Relaxed point defects in Nb4N3 (I4/mmm)

Each is one defect in a periodic cell, named by the atoms that it adds and removes. Nearby atoms may have rearranged, and its site needn't be the most stable one. Unless it was free, the lattice is the bulk crystal's, which may come from another functional.

One interstitial C atom (CN30Nb40), relaxed in r2SCAN with the lattice free:
71
Lattice="0 0 8.6538 -8.7907 4.3953 0 -4.3953 -8.7907 0" pbc="T T T"
Nb -4.409 -6.611 0.01
Nb -11.01 -4.421 0.01
N -8.804 -4.413 0.01
Nb -6.599 -4.406 0.01
N -4.409 -4.418 0.01
Nb -8.812 -2.208 0.01
Nb -4.454 -2.214 0.01
C -2.211 -2.216 0.01
Nb -11.004 -0.063 0.01
N -8.8 -0.018 0.01
Nb -6.607 -0.018 0.01
N -4.414 -0.018 0.01
Nb -2.21 0.027 0.01
N -0.013 -0.013 0.01
Nb -8.76 2.178 0.01
Nb -4.402 2.172 0.01
Nb -6.614 -6.606 2.107
Nb -10.995 -2.221 2.107
Nb -6.612 -2.223 2.107
Nb -6.602 2.187 2.107
N -4.409 -6.611 2.168
N -11.002 -4.411 2.17
N -6.607 -4.416 2.17
N -2.215 -4.419 2.172
N -8.802 -2.216 2.17
N -4.415 -2.212 2.172
Nb -2.211 -2.216 2.154
N -6.607 -0.018 2.168
N -2.208 -0.013 2.172
N -8.799 2.176 2.172
N -4.411 2.18 2.17
Nb -8.804 -4.413 2.26
Nb -4.414 -4.413 2.274
Nb -8.805 -0.023 2.274
Nb -4.409 -0.013 2.274
Nb -0.009 -0.019 2.274
N -6.61 -6.603 4.337
Nb -4.409 -6.611 4.337
Nb -11.001 -4.41 4.337
Nb -6.608 -4.417 4.337
N -10.999 -2.224 4.337
Nb -8.801 -2.217 4.337
N -6.615 -2.219 4.337
Nb -4.427 -2.218 4.337
N -2.211 -2.216 4.337
Nb -11 -0.036 4.337
Nb -6.607 -0.018 4.337
Nb -2.213 -0.001 4.337
Nb -8.787 2.181 4.337
N -6.599 2.183 4.337
Nb -4.413 2.181 4.337
Nb -8.804 -4.413 6.414
Nb -4.414 -4.413 6.399
Nb -8.805 -0.023 6.399
Nb -4.409 -0.013 6.399
Nb -0.009 -0.019 6.399
N -4.409 -6.611 6.506
N -11.002 -4.411 6.504
N -6.607 -4.416 6.504
N -2.215 -4.419 6.502
N -8.802 -2.216 6.504
N -4.415 -2.212 6.502
Nb -2.211 -2.216 6.52
N -6.607 -0.018 6.506
N -2.208 -0.013 6.502
N -8.799 2.176 6.502
N -4.411 2.18 6.504
Nb -6.614 -6.606 6.567
Nb -10.995 -2.221 6.567
Nb -6.612 -2.223 6.567
Nb -6.602 2.187 6.567
